Relaxed surfaces of FeCo3Ge (Cmcm)

Miller indices refer to the conventional cell with roughly a = 4.0 Å, b = 14.3 Å, c = 4.0 Å. A slab's termination, or an adsorbate's site, needn't be the most stable one. Unless it was free, the lattice is the bulk crystal's, which may come from another functional.

A (001) slab (18 Co, 6 Fe and 6 Ge atoms, net moment 46.9 μB), relaxed in r2SCAN:
30
Lattice="4.002 0 0 -2.001 7.131 0 0 0 24.1693" pbc="T T F"
Ge 0 4.987 6.927
Fe 0 2.12 7.098
Co 2.001 3.586 7.117
Co 2.001 0.667 7.189
Co 2.001 6.413 7.153
Co 0 0.708 9.059
Ge 2.001 2.181 9.078
Co 0 3.576 9.069
Fe 2.001 5.006 9.072
Co 0 6.397 9.095
Co 2.001 0.704 11.057
Fe 0 2.109 11.075
Co 2.001 3.561 11.095
Ge 0 4.968 11.081
Co 2.001 6.408 11.088
Co 0 0.723 13.081
Ge 2.001 2.163 13.088
Co 0 3.57 13.074
Fe 2.001 5.022 13.094
Co 0 6.427 13.112
Co 2.001 0.734 15.075
Fe 0 2.125 15.098
Co 2.001 3.555 15.101
Ge 0 4.95 15.091
Co 2.001 6.423 15.11
Co 0 0.718 17.016
Co 0 6.464 16.98
Co 0 3.545 17.052
Fe 2.001 5.011 17.071
Ge 2.001 2.144 17.242

A (151) slab (36 Co, 12 Fe and 12 Ge atoms, net moment 93.5 μB), relaxed in r2SCAN:
60
Lattice="5.6666 0 0 1.3995 10.051 0 0 0 24.2289" pbc="T T F"
Ge 2.115 2.895 6.936
Ge 2.09 6.93 6.907
Fe 4.935 2.936 7.124
Co 0.721 4.908 7.146
Co 3.485 4.918 7.145
Fe 4.938 6.918 7.103
Co 0.705 0.888 7.165
Co 3.522 0.857 7.172
Co 3.499 8.956 7.185
Co 6.345 8.97 7.197
Fe 2.11 0.931 9.084
Ge 4.948 0.955 9.117
Co 0.702 2.949 9.102
Co 3.516 2.946 9.098
Ge 4.938 4.945 9.075
Fe 2.106 4.974 9.109
Co 3.516 6.965 9.056
Co 6.361 6.966 9.061
Co 2.095 8.967 9.123
Co 4.933 8.971 9.1
Co 0.699 0.956 11.113
Co 3.531 0.96 11.109
Ge 2.108 2.969 11.106
Fe 4.945 2.993 11.126
Co 3.529 4.979 11.109
Co 6.347 4.986 11.113
Co 2.104 6.995 11.095
Co 4.933 6.991 11.087
Ge 3.52 9.01 11.135
Fe 6.345 8.979 11.105
Fe 2.12 1.004 13.124
Ge 4.945 0.974 13.094
Co 0.695 2.989 13.134
Co 3.532 2.992 13.142
Co 2.118 4.997 13.115
Co 4.936 5.005 13.12
Fe 3.52 6.991 13.103
Ge 6.357 7.015 13.123
Co 2.1 9.027 13.116
Co 4.935 9.023 13.119
Co 0.704 1.016 15.106
Co 3.532 1.013 15.129
Fe 6.36 5.009 15.12
Co 2.097 7.034 15.127
Co 4.949 7.038 15.131
Ge 3.517 9.029 15.112
Fe 6.355 9.052 15.145
Co 2.105 3.017 15.168
Co 4.95 3.019 15.172
Ge 3.527 5.039 15.154
Co 2.121 1.013 17.032
Co 4.967 1.028 17.044
Fe 3.528 3.065 17.126
Co 2.078 5.075 17.083
Co 4.98 5.065 17.084
Fe 3.53 7.047 17.105
Co 2.094 9.096 17.063
Co 4.944 9.126 17.057
Ge 0.709 3.053 17.322
Ge 6.351 7.088 17.293

A (110) slab (18 Co, 6 Fe and 6 Ge atoms, net moment 46.6 μB), relaxed in r2SCAN with the first 12 atoms held:
30
Lattice="4.0117 0 0 0 7.4064 0 0 0 25.3108" pbc="T T F"
Co 1.003 0.146 10.534
Ge 3.009 1.532 10.923
Co 1.003 2.89 11.304
Fe 3.009 4.291 11.698
Co 1.003 5.633 12.074
Co 3.009 7.017 12.462
Fe 1.003 0.952 12.839
Co 3.009 2.354 13.232
Ge 1.003 3.712 13.613
Co 3.009 5.098 14.002
Co 1.003 6.471 14.388
Ge 3.009 0.45 14.776
Ge 3.009 2.626 7.158
Co 1.003 3.997 7.493
Fe 3.009 5.416 7.899
Co 1.003 6.725 8.315
Co 3.009 0.664 8.64
Fe 1.003 2 8.85
Co 3.009 3.445 9.429
Ge 1.003 4.761 9.763
Co 3.009 6.179 10.159
Co 1.003 1.824 15.14
Fe 3.009 3.186 15.515
Co 1.003 4.534 15.9
Co 3.009 5.952 16.418
Fe 1.003 7.341 16.716
Co 3.009 1.302 17.022
Ge 1.003 2.545 17.581
Co 3.009 3.993 17.71
Co 1.003 5.293 17.992
